Relaxed structures from a DFT study of an O vacancy holding one H in amorphous In-Ga-Zn oxide (In:Ga:Zn = 3:1:1)

They can include metastable forms and reference structures, such as a clean host or a free molecule. Learned potentials proposed many of the starting structures, and made any amorphous part.

A periodic cell (Ga14HIn42O97Zn14, charge -1), relaxed in r2SCAN:
168
Lattice="12.9138 0 0 0 12.9138 0 0 0 12.9138" pbc="T T T"
In 5.124 7.293 0.006
In 4.967 10.659 0.139
O 3.82 12.45 0.22
Ga 9.392 1.414 0.441
O 11.277 1.778 0.358
O 4.065 2.453 0.398
Ga 5.116 0.836 0.454
O 11.735 8.324 0.646
In 1.991 2.578 0.701
Zn 2.256 9.062 0.75
O 8.839 9.614 0.699
O 1.255 5.736 0.862
In 0.047 12.736 0.949
O 11.356 4.79 1.064
O 6.026 5.172 1.202
O 8.618 6.036 1.155
O 1.077 10.793 1.153
O 6.351 11.74 1.409
Ga 3.009 6.089 1.518
O 6.193 8.311 1.532
O 11.362 11.275 1.629
Ga 12.546 9.665 1.715
O 6.126 1.554 1.773
Ga 11.812 2.929 1.771
In 12.519 6.601 1.774
O 3.713 10.008 1.864
O 1.857 0.606 1.959
In 5.177 3.471 2.128
O 8.948 1.07 2.17
O 0.679 3.072 2.223
O 3.194 4.316 2.207
O 1.08 8.316 2.193
In 7.474 10.048 2.234
In 2.748 11.726 2.447
Ga 7.293 0.203 2.492
In 7.11 6.552 2.624
O 12.067 0.753 2.716
In 9.807 4.989 2.793
In 4.601 8.498 3.043
O 8.387 11.649 3.185
In 10.314 12.536 3.192
O 10.802 3.239 3.256
O 8.306 8.387 3.377
O 11.985 9.274 3.442
O 11.041 6.587 3.496
O 7.969 5.001 3.682
O 0.806 6.058 3.711
In 0.886 0.933 3.835
In 1.926 4.144 3.887
Ga 1.414 7.831 3.924
O 5.968 9.925 3.962
O 5.364 3.329 4.13
O 5.801 7.095 4.112
O 1.134 11.598 4.054
In 10.222 8.532 4.168
O 6.626 0.6 4.275
O 3.818 12.333 4.287
O 3.167 7.872 4.407
O 2.499 2.115 4.528
Zn 4.509 1.646 4.651
O 10.776 11 4.739
Ga 12.626 10.469 4.832
O 9.974 0.823 4.96
In 5.825 11.734 4.976
Zn 6.835 4.26 5.054
Zn 8.158 1.39 5.182
O 0.24 3.753 5.237
In 12.187 5.657 5.197
In 11.225 2.533 5.288
O 0.665 8.777 5.311
In 7.28 8.807 5.316
O 10.458 4.573 5.597
In 4.377 6.614 5.617
O 2.991 4.847 5.661
O 12.894 1.2 5.809
In 2.389 11.536 5.822
O 9.229 8.245 5.982
O 8.074 3.133 6.146
O 7.634 10.894 6.106
Zn 1.432 2.485 6.248
In 9.671 11.794 6.294
O 5.758 5.237 6.433
O 5.061 1.867 6.536
O 0.158 11.139 6.52
O 5.803 8.101 6.644
O 2.856 9.753 6.668
O 0.35 6.491 6.755
Ga 1.624 8.332 6.877
O 4.913 11.736 6.887
O 8.232 0.482 7.128
In 4.328 3.837 7.141
Ga 9.509 4.324 7.163
Zn 1.845 5.304 7.255
O 3.052 7.126 7.27
O 2.13 12.793 7.422
O 10.659 2.75 7.608
In 4.636 9.624 7.628
O 10.812 0.002 7.678
In 0.022 0.117 7.709
In 6.937 2.159 7.656
O 2.666 2.525 7.653
Zn 6.785 6.63 7.655
O 10.373 10.343 7.811
Zn 9.48 8.67 7.915
In 3.926 0.675 7.967
O 8.222 5.341 7.966
Zn 12.342 9.992 7.976
In 6.962 11.844 7.999
O 0.634 8.589 8.393
Ga 9.716 1.279 8.467
O 10.832 5.153 8.526
O 3.264 4.87 8.714
O 5.687 3.387 8.793
O 0.547 4.532 8.753
In 12.593 6.615 8.81
O 6.217 10.15 8.803
O 5.853 0.57 8.873
Ga 11.849 3.578 8.954
O 8.023 7.89 8.959
Ga 3.714 6.718 9.05
O 8.373 2.329 9.195
O 10.897 7.818 9.181
O 0.115 1.911 9.264
O 5.577 6.528 9.331
O 12.57 11.579 9.27
O 4.095 8.669 9.442
In 2.011 3.118 9.573
In 9.331 6.319 9.598
In 10.421 11.587 9.597
O 8.365 11.931 9.566
Zn 6.49 4.867 9.79
O 3.428 1.443 10.148
O 2.201 6.996 10.107
In 6.35 8.604 10.143
O 10.423 0.785 10.185
In 5.503 1.998 10.407
Zn 9.212 3.107 10.717
O 8.232 4.889 10.746
In 2.437 9.054 10.696
O 11.215 3.486 10.791
Ga 0.394 11.19 10.913
O 2.229 11.291 10.871
O 12.541 6.275 11.048
O 0.363 9.387 11.081
O 10.35 10.033 11.067
In 12.097 1.444 11.213
In 11.565 8.258 11.295
In 7.453 12.043 11.375
Zn 2.712 0.142 11.494
O 5.84 3.809 11.475
O 2.114 3.81 11.606
O 10.018 6.796 11.645
In 1.58 5.919 11.73
O 6.466 10.271 11.661
O 6.123 0.653 11.832
O 6.868 7.301 11.8
Zn 4.059 4.068 12.046
Zn 11.216 5.116 12.008
O 12.136 12.176 11.974
O 1.078 1.161 12.296
O 3.98 8.981 12.282
O 3.671 5.877 12.548
H 1.707 8.021 12.525
O 8.667 2.892 12.597
O 9.027 12.66 12.596
In 7.496 4.629 12.7
In 8.653 7.765 12.838
In 10.243 10.993 12.855

A periodic cell (Ga14HIn42O97Zn14, charge -1), relaxed in HSE06:
168
Lattice="12.9138 0 0 0 12.9138 0 0 0 12.9138" pbc="T T T"
In 5.166 7.268 0.011
In 5.059 10.659 0.091
O 3.9 12.442 0.105
Ga 5.141 0.843 0.438
Ga 9.405 1.436 0.45
O 11.291 1.774 0.354
O 4.05 2.452 0.432
In 1.994 2.444 0.655
O 11.714 8.312 0.67
O 1.281 5.895 0.789
O 8.893 9.581 0.763
Zn 2.116 9.131 0.877
O 11.393 4.795 1.044
In 0.022 12.7 0.962
O 6.065 5.164 1.205
O 8.63 6.024 1.155
O 0.995 10.775 1.262
Ga 3.027 6.15 1.48
O 6.233 8.308 1.53
O 6.333 11.739 1.465
O 11.305 11.293 1.639
O 3.715 9.992 1.739
O 6.099 1.563 1.788
Ga 11.86 2.917 1.76
In 12.52 6.594 1.756
Ga 12.411 9.661 1.799
O 1.861 0.53 1.951
O 0.741 3.087 2.13
In 5.175 3.499 2.117
O 8.925 1.077 2.162
O 3.248 4.428 2.245
In 7.498 10.06 2.25
O 0.966 8.339 2.268
Ga 7.27 0.209 2.506
In 2.714 11.645 2.489
In 7.119 6.556 2.631
O 12.089 0.783 2.705
In 9.807 4.954 2.717
In 4.596 8.471 2.979
O 10.847 3.262 3.23
O 8.372 11.677 3.212
In 10.299 12.594 3.21
O 8.285 8.372 3.396
O 11.054 6.512 3.487
O 11.827 9.299 3.528
O 8.043 5.082 3.725
O 0.823 6.032 3.684
In 0.903 0.897 3.836
In 1.973 4.128 3.862
O 5.964 9.903 3.937
Ga 1.404 7.8 3.956
O 5.45 3.41 4.1
O 5.764 7.071 4.081
O 1.081 11.592 4.075
In 10.177 8.332 4.196
O 6.551 0.603 4.289
O 3.761 12.107 4.283
O 3.167 7.884 4.371
O 2.556 2.073 4.478
Zn 4.613 1.774 4.67
O 10.844 11.227 4.776
O 9.921 0.914 4.94
Ga 12.574 10.487 4.864
In 5.787 11.704 4.948
O 0.279 3.686 5.147
Zn 6.875 4.353 5.092
In 12.213 5.563 5.144
Zn 8.102 1.42 5.205
In 11.233 2.512 5.277
O 0.651 8.765 5.317
In 7.258 8.821 5.307
O 10.508 4.509 5.646
In 4.359 6.627 5.6
O 2.999 4.824 5.651
O 12.903 1.182 5.805
In 2.345 11.495 5.827
O 9.184 8.239 5.997
O 7.612 10.887 6.114
Zn 1.476 2.442 6.203
O 8.049 3.163 6.19
In 9.637 11.811 6.305
O 5.734 5.286 6.46
O 5.074 1.921 6.559
O 5.787 8.137 6.625
O 0.174 11.099 6.556
O 0.276 6.402 6.728
O 2.854 9.746 6.675
Ga 1.619 8.354 6.888
O 4.933 11.756 6.875
O 8.205 0.485 7.109
In 4.331 3.88 7.178
Ga 9.517 4.328 7.193
Zn 1.828 5.306 7.237
O 2.993 7.091 7.231
O 2.134 12.813 7.38
O 2.677 2.535 7.639
In 4.649 9.657 7.61
In 0.017 0.081 7.707
In 6.946 2.176 7.693
O 10.637 2.737 7.666
Zn 6.752 6.69 7.716
O 10.811 12.908 7.671
O 10.344 10.336 7.798
In 3.93 0.689 7.931
O 8.246 5.414 7.934
Zn 9.409 8.684 7.943
Zn 12.31 9.953 7.981
In 6.933 11.847 7.989
O 0.553 8.501 8.354
Ga 9.714 1.249 8.495
O 10.796 5.133 8.587
O 3.23 4.884 8.717
O 5.691 3.412 8.809
O 0.52 4.503 8.768
In 12.495 6.572 8.753
O 5.837 0.589 8.866
O 6.13 10.224 8.893
Ga 11.831 3.549 8.98
Ga 3.678 6.747 9.034
O 7.947 7.939 9.016
O 8.361 2.268 9.242
O 10.843 7.81 9.185
O 0.119 1.874 9.277
O 3.989 8.681 9.307
O 12.57 11.534 9.279
O 5.528 6.563 9.367
In 1.987 3.089 9.544
O 8.391 11.973 9.496
In 9.268 6.354 9.611
In 10.429 11.555 9.584
Zn 6.417 4.911 9.845
O 3.422 1.434 10.12
O 10.449 0.727 10.187
O 2.261 7.016 10.202
In 6.253 8.697 10.267
In 5.47 2.018 10.392
Zn 9.201 3.129 10.719
O 8.205 4.89 10.735
O 11.212 3.444 10.806
In 2.538 9.059 10.773
Ga 0.378 11.111 10.924
O 2.213 11.236 10.889
O 12.546 6.26 11.018
O 0.398 9.313 11.122
O 10.385 10.037 11.077
In 12.098 1.396 11.212
In 11.572 8.238 11.282
In 7.507 12.18 11.298
Zn 2.735 0.09 11.442
O 5.82 3.808 11.49
O 2.112 3.756 11.586
O 10.021 6.798 11.646
In 1.573 5.821 11.664
O 6.668 10.389 11.714
O 6.186 0.753 11.831
O 6.918 7.285 11.82
O 4.438 8.962 11.93
Zn 11.222 5.109 11.983
O 12.151 12.127 11.994
Zn 4.045 4.063 12.083
O 1.076 1.088 12.269
H 2.103 8.196 12.544
O 8.697 2.93 12.621
O 3.684 5.875 12.551
O 9.051 12.693 12.585
In 7.501 4.641 12.688
In 8.671 7.765 12.852
In 10.206 10.996 12.853

A periodic cell (Ga14HIn42O97Zn14, charge +1), relaxed in r2SCAN:
168
Lattice="12.9138 0 0 0 12.9138 0 0 0 12.9138" pbc="T T T"
O 3.684 12.504 0.232
O 8.529 9.745 0.26
Ga 5.023 0.876 0.374
O 11.328 1.862 0.471
O 3.992 2.496 0.473
Ga 9.424 1.545 0.585
In 1.918 2.49 0.644
Zn 2.036 9.236 0.616
O 1.212 6.046 0.692
O 8.478 6.314 0.737
O 11.665 8.369 0.747
O 11.426 4.908 0.961
In 12.839 12.823 1.008
O 6.386 11.688 1.104
O 6.082 5.074 1.159
O 1 10.908 1.204
Ga 2.921 6.163 1.407
O 6.101 8.366 1.544
O 6.125 1.52 1.648
Ga 11.817 3.231 1.719
O 11.287 11.235 1.678
In 12.419 6.62 1.793
Ga 12.496 9.719 1.799
O 3.691 10.09 1.827
O 1.756 0.676 1.996
O 0.711 3.266 2.115
In 5.17 3.46 2.068
O 1.087 8.4 2.113
In 7.461 9.989 2.097
Ga 7.291 0.186 2.329
In 2.752 11.829 2.348
O 8.897 1.268 2.354
O 3.314 4.635 2.394
In 7.235 6.636 2.356
O 12.059 0.644 2.856
O 8.402 11.63 2.917
In 4.597 8.654 3.049
H 4.835 6.006 3.081
In 10.302 12.483 3.234
O 10.922 3.28 3.333
O 8.291 8.428 3.421
O 12.037 9.257 3.533
O 7.828 5.135 3.65
O 5.413 6.578 3.621
In 9.785 4.929 3.714
O 0.772 6.108 3.67
O 11.021 6.631 3.697
In 0.884 0.781 3.946
In 1.894 4.131 3.852
Ga 1.387 7.895 3.858
O 5.987 9.965 3.974
O 6.722 0.614 4.111
O 5.281 3.218 4.053
O 3.894 12.46 4.13
O 1.191 11.523 4.233
O 3.167 7.831 4.276
In 10.223 8.613 4.27
O 2.434 2.113 4.495
Zn 4.407 1.574 4.561
Zn 8.305 1.639 4.564
O 10.738 10.967 4.782
Zn 6.719 4.169 4.917
O 10.006 0.837 5.012
Ga 12.651 10.404 4.979
In 5.907 11.863 4.97
O 0.261 3.788 5.303
In 12.306 5.736 5.304
In 11.38 2.481 5.353
O 0.686 8.692 5.36
In 7.423 9.116 5.427
In 4.266 6.506 5.515
O 10.483 4.634 5.703
O 2.946 4.771 5.683
In 2.7 11.503 5.754
O 0.065 1.121 5.885
O 8.081 3.083 5.875
O 7.629 11.166 6.027
O 9.271 8.436 6.136
Zn 1.472 2.465 6.252
O 5.692 5.134 6.286
O 5.847 7.964 6.263
In 9.748 11.949 6.332
O 5.087 1.741 6.441
O 2.929 9.63 6.51
O 12.78 10.881 6.749
O 4.718 11.645 6.709
O 0.455 6.549 6.875
Ga 1.692 8.292 6.907
In 4.373 3.704 7.114
Ga 9.546 4.267 7.344
Zn 1.922 5.246 7.33
Zn 6.724 6.46 7.317
O 3.132 7.057 7.256
In 7.053 2.01 7.418
In 4.756 9.532 7.393
O 2.174 12.624 7.411
O 8.478 0.476 7.489
O 11.03 2.8 7.51
O 2.728 2.414 7.637
O 8.401 5.694 7.74
O 11.001 0.017 7.777
In 0.136 12.803 7.759
In 4.003 0.54 7.92
O 9.53 10.719 8.043
Zn 9.434 8.825 8.14
Zn 12.353 9.748 8.267
O 6.585 9.804 8.291
In 7.397 11.682 8.323
Ga 9.94 1.43 8.357
O 5.885 3.26 8.649
O 10.906 5.205 8.6
O 1.035 8.627 8.615
O 5.986 0.424 8.732
O 8.773 2.93 8.659
O 3.407 4.775 8.733
O 0.678 4.555 8.814
In 12.624 6.631 8.846
O 11.232 8.227 8.931
Ga 12.009 3.583 8.984
Ga 3.85 6.647 8.994
O 5.726 6.513 9.063
O 4.225 8.732 9.278
O 0.192 1.891 9.351
O 12.485 11.396 9.422
In 2.095 2.991 9.56
In 9.331 6.306 9.559
Zn 6.452 4.82 9.73
In 10.354 11.715 9.73
O 8.387 8.159 9.758
In 6.298 8.636 10.014
O 3.519 1.355 10.075
O 10.296 1.027 10.185
O 2.508 6.98 10.213
O 8.316 11.846 10.182
In 5.613 1.873 10.272
In 2.417 9.123 10.313
Zn 9.281 3.085 10.621
O 8.216 4.881 10.646
O 11.313 3.539 10.79
O 2.153 11.315 10.756
O 12.663 6.363 10.976
O 10.635 10.053 11.134
Ga 0.338 11.116 11.091
In 12.081 1.494 11.24
Zn 2.658 0.137 11.391
O 5.86 3.711 11.352
In 11.712 8.278 11.449
O 6.03 10.306 11.414
O 10.167 6.812 11.483
O 2.141 3.689 11.581
In 1.653 5.752 11.586
O 0.633 9.32 11.584
O 6.523 7.34 11.683
O 6.019 0.584 11.791
Zn 11.262 5.169 11.947
Zn 4.126 3.993 12.014
In 7.351 11.862 11.961
O 12.063 12.245 12.014
In 8.503 7.881 12.235
O 1.058 1.102 12.26
O 3.494 8.962 12.269
O 8.714 2.896 12.506
O 3.655 5.759 12.541
In 7.532 4.645 12.631
In 4.903 7.399 12.902
In 4.681 10.651 12.901
In 10.214 11.006 12.877
O 9.06 12.743 12.889

A periodic cell (Ga14HIn42O97Zn14, charge +1), relaxed in HSE06:
168
Lattice="12.9138 0 0 0 12.9138 0 0 0 12.9138" pbc="T T T"
In 4.701 10.669 0.003
O 3.692 12.5 0.209
O 8.58 9.684 0.282
Ga 5.007 0.885 0.351
O 11.304 1.888 0.47
O 3.971 2.492 0.47
Ga 9.418 1.534 0.575
In 1.907 2.486 0.648
O 1.254 6.07 0.692
O 8.437 6.271 0.717
Zn 2.063 9.238 0.662
O 11.704 8.333 0.764
O 11.465 4.919 0.967
In 12.861 12.788 1
O 6.419 11.666 1.086
O 6.109 4.992 1.185
O 1.006 10.889 1.237
Ga 2.965 6.16 1.408
O 6.095 1.487 1.645
O 6.13 8.35 1.551
Ga 11.81 3.235 1.728
O 11.293 11.211 1.655
In 12.468 6.602 1.799
Ga 12.491 9.699 1.817
O 3.718 10.105 1.84
O 1.76 0.651 1.997
O 0.707 3.251 2.111
In 5.147 3.422 2.071
O 1.089 8.404 2.149
In 7.494 9.964 2.086
Ga 7.284 0.15 2.306
O 8.876 1.249 2.331
In 7.22 6.596 2.344
O 3.302 4.614 2.387
In 2.747 11.816 2.37
O 12.062 0.616 2.819
O 8.434 11.609 2.877
In 4.617 8.639 3.033
H 4.829 6.006 3.085
In 10.315 12.467 3.231
O 10.918 3.288 3.345
O 8.298 8.413 3.419
O 11.995 9.255 3.549
O 5.414 6.565 3.624
O 7.841 5.167 3.681
O 0.786 6.102 3.672
O 11.029 6.591 3.743
In 9.777 4.909 3.782
In 0.865 0.776 3.928
In 1.903 4.123 3.857
Ga 1.423 7.877 3.872
O 5.261 3.192 4.041
O 5.995 9.953 3.965
O 6.715 0.551 4.082
O 3.879 12.437 4.136
O 1.184 11.526 4.247
O 3.2 7.848 4.288
In 10.216 8.55 4.267
Zn 8.291 1.609 4.514
O 2.41 2.103 4.482
Zn 4.381 1.562 4.574
O 10.767 11.018 4.795
Zn 6.688 4.167 4.899
O 10.005 0.846 4.992
Ga 12.642 10.397 4.973
In 5.894 11.837 4.966
O 0.261 3.781 5.291
In 12.325 5.715 5.306
O 0.708 8.688 5.348
In 11.372 2.478 5.376
In 7.425 9.119 5.406
In 4.272 6.518 5.528
O 10.495 4.61 5.744
O 2.948 4.782 5.681
O 8.015 3.03 5.808
In 2.699 11.494 5.752
O 0.051 1.115 5.858
O 7.621 11.161 6.022
O 9.264 8.456 6.116
Zn 1.471 2.44 6.245
O 5.681 5.143 6.287
O 5.858 7.987 6.275
In 9.732 11.965 6.32
O 5.063 1.757 6.447
O 2.926 9.645 6.542
O 12.8 10.831 6.748
O 4.707 11.649 6.697
O 0.432 6.548 6.877
Ga 1.689 8.303 6.911
In 4.367 3.718 7.122
Zn 1.924 5.266 7.334
Zn 6.728 6.456 7.327
O 3.127 7.065 7.258
In 7.056 2.022 7.393
Ga 9.613 4.31 7.419
In 4.757 9.543 7.401
O 2.162 12.662 7.366
O 8.479 0.492 7.496
O 11.072 2.812 7.544
O 2.716 2.443 7.643
O 11.007 0.034 7.733
In 0.12 12.737 7.691
O 8.425 5.715 7.751
In 3.992 0.557 7.903
O 9.529 10.742 8.035
Zn 9.428 8.844 8.129
Ga 9.961 1.44 8.35
Zn 12.348 9.727 8.287
O 6.554 9.857 8.32
In 7.399 11.706 8.318
O 8.797 2.947 8.637
O 5.898 3.259 8.634
O 1.032 8.605 8.622
O 5.973 0.436 8.712
O 3.411 4.79 8.734
O 10.902 5.215 8.654
O 0.679 4.591 8.832
In 12.616 6.64 8.854
O 11.215 8.214 8.917
Ga 12.035 3.587 9.029
Ga 3.852 6.664 8.998
O 5.722 6.52 9.064
O 4.223 8.747 9.282
O 0.204 1.954 9.421
O 12.462 11.407 9.395
In 2.096 3.014 9.566
In 9.315 6.334 9.58
Zn 6.441 4.824 9.732
O 8.368 8.169 9.739
In 10.347 11.725 9.721
In 6.296 8.677 10.021
O 3.513 1.362 10.058
O 10.327 1.012 10.163
In 5.594 1.876 10.242
O 2.539 7 10.244
O 8.316 11.855 10.171
In 2.414 9.134 10.32
Zn 9.284 3.112 10.61
O 8.204 4.9 10.658
O 2.118 11.32 10.716
O 11.295 3.548 10.814
O 12.673 6.383 10.986
O 10.684 10.085 11.14
Ga 0.308 11.113 11.062
In 12.077 1.502 11.26
O 5.846 3.697 11.334
Zn 2.64 0.128 11.372
O 6.038 10.337 11.43
O 10.16 6.841 11.491
In 11.713 8.284 11.48
O 2.14 3.711 11.58
In 1.668 5.77 11.592
O 0.618 9.329 11.554
O 6.494 7.402 11.687
O 6.013 0.614 11.774
In 7.338 11.907 11.932
Zn 4.122 3.997 12.021
Zn 11.272 5.19 11.954
O 12.082 12.263 12.013
O 1.056 1.112 12.276
In 8.474 7.846 12.257
O 3.493 9.008 12.275
O 8.69 2.866 12.483
O 3.682 5.769 12.537
In 7.514 4.591 12.63
In 4.876 7.443 12.899
In 10.198 11.002 12.876
O 9.058 12.734 12.863

A periodic cell (Ga14HIn42O97Zn14, charge +1), relaxed in r2SCAN:
168
Lattice="12.9138 0 0 0 12.9138 0 0 0 12.9138" pbc="T T T"
O 8.553 9.716 0.311
O 3.687 12.421 0.254
O 11.315 1.802 0.426
O 4.079 2.341 0.406
Ga 5.131 0.672 0.463
Ga 9.433 1.428 0.474
Zn 2.022 9.228 0.55
O 1.165 5.875 0.657
O 11.567 8.344 0.677
In 1.995 2.536 0.78
O 11.348 4.833 0.938
O 6.285 11.582 0.933
O 8.459 6.173 1.004
In 12.889 12.825 1.006
O 5.986 5.058 1.185
O 0.989 10.886 1.192
Ga 2.882 5.994 1.402
O 6.052 8.381 1.476
Ga 11.745 3.153 1.711
In 12.367 6.56 1.682
Ga 12.477 9.676 1.704
O 11.251 11.171 1.697
O 6.095 1.425 1.808
O 3.634 10.023 1.844
O 1.028 8.308 1.947
O 1.81 0.662 2.029
In 5.104 3.4 2.073
O 3.066 4.216 2.1
In 7.4 10.081 2.063
O 0.596 3.132 2.209
O 9.061 1.243 2.262
In 2.776 11.805 2.354
In 7.031 6.578 2.495
Ga 7.426 0.444 2.603
O 12.075 0.592 2.84
O 8.293 11.725 2.966
In 4.647 8.738 3.099
In 10.287 12.489 3.2
O 10.869 3.267 3.33
H 3.047 7.027 3.303
O 8.28 8.522 3.359
O 12.177 9.168 3.496
In 9.729 4.939 3.6
O 0.654 6.121 3.643
O 10.96 6.641 3.616
O 7.762 5.073 3.723
In 1.817 4.119 3.837
O 5.437 6.938 3.767
Ga 1.041 7.982 3.776
In 0.878 0.807 3.943
O 2.947 7.689 4.046
O 6.01 10.048 3.997
O 5.233 3.24 4.069
In 10.233 8.634 4.159
O 1.246 11.55 4.208
O 3.97 12.491 4.16
O 6.825 0.725 4.37
O 2.409 2.127 4.543
Zn 4.371 1.609 4.637
O 10.749 10.868 4.665
Ga 12.687 10.461 4.943
O 10.099 0.729 5.04
Zn 6.713 4.073 4.985
In 5.97 11.887 5.021
Zn 8.343 1.365 5.323
In 11.355 2.496 5.325
O 0.229 3.819 5.334
In 12.219 5.743 5.3
O 0.713 8.788 5.384
In 7.433 9.042 5.372
In 4.362 6.498 5.479
O 10.421 4.64 5.64
O 2.941 4.822 5.592
In 2.76 11.551 5.746
O 0.04 1.153 5.892
O 9.306 8.355 6.026
O 8.084 3.133 6.119
O 7.726 11.095 6.074
O 3.123 9.584 6.181
Zn 1.428 2.494 6.278
O 5.702 5.108 6.339
O 5.909 7.968 6.371
In 9.886 11.779 6.353
O 5.069 1.804 6.516
O 12.74 11.011 6.679
O 0.414 6.591 6.85
O 4.808 11.704 6.792
Ga 1.773 8.403 6.862
In 4.314 3.749 7.137
Ga 9.438 4.207 7.249
Zn 1.883 5.306 7.225
O 3.153 7.114 7.159
O 8.383 0.504 7.341
Zn 6.724 6.463 7.41
In 4.772 9.532 7.397
O 2.182 12.606 7.417
O 10.871 2.789 7.491
In 6.956 2.111 7.661
O 2.686 2.429 7.657
O 10.939 0.032 7.78
O 8.306 5.53 7.825
In 0.117 12.853 7.777
In 3.958 0.593 7.982
Zn 9.47 8.705 7.995
O 10.122 10.469 7.964
Zn 12.263 9.815 8.206
In 7.198 11.785 8.222
O 6.545 9.877 8.338
Ga 9.854 1.383 8.4
O 1.135 8.933 8.485
O 10.853 5.177 8.587
O 0.599 4.493 8.736
O 3.287 4.854 8.653
O 5.934 0.509 8.833
O 8.669 2.795 8.828
O 5.713 3.323 8.801
In 12.599 6.521 8.827
Ga 11.912 3.55 8.954
Ga 3.787 6.696 8.952
O 11.341 8.158 9.035
O 5.656 6.506 9.143
O 0.145 1.859 9.313
O 8.317 8.014 9.348
O 4.204 8.703 9.256
O 12.529 11.46 9.426
In 2.031 3.011 9.562
In 9.285 6.227 9.596
In 10.369 11.677 9.704
Zn 6.416 4.853 9.843
In 6.375 8.589 9.988
O 8.299 11.78 9.975
O 3.453 1.352 10.104
O 2.326 7 10.076
O 10.307 0.942 10.209
In 2.392 9.154 10.261
In 5.504 1.911 10.425
Zn 9.226 3.05 10.685
O 8.19 4.856 10.747
O 11.265 3.489 10.773
O 2.19 11.311 10.833
O 12.604 6.293 10.983
O 10.601 10.053 11.096
Ga 0.363 11.112 11.081
In 12.092 1.458 11.239
In 11.67 8.261 11.312
O 6.014 10.247 11.314
Zn 2.641 0.159 11.491
O 5.847 3.744 11.46
O 10.088 6.811 11.523
O 2.165 3.72 11.555
In 1.635 5.772 11.55
O 0.612 9.299 11.555
O 6.684 7.324 11.71
O 6.09 0.57 11.827
In 7.35 11.787 11.82
Zn 11.238 5.121 11.925
O 12.107 12.218 12.041
Zn 4.089 3.975 12.082
O 1.07 1.172 12.331
O 3.509 8.862 12.254
O 8.66 2.831 12.537
O 3.646 5.807 12.51
In 8.571 7.762 12.591
In 7.513 4.587 12.731
O 9.056 12.652 12.74
In 4.983 7.342 12.857
In 4.676 10.556 12.853
In 10.241 10.958 12.864
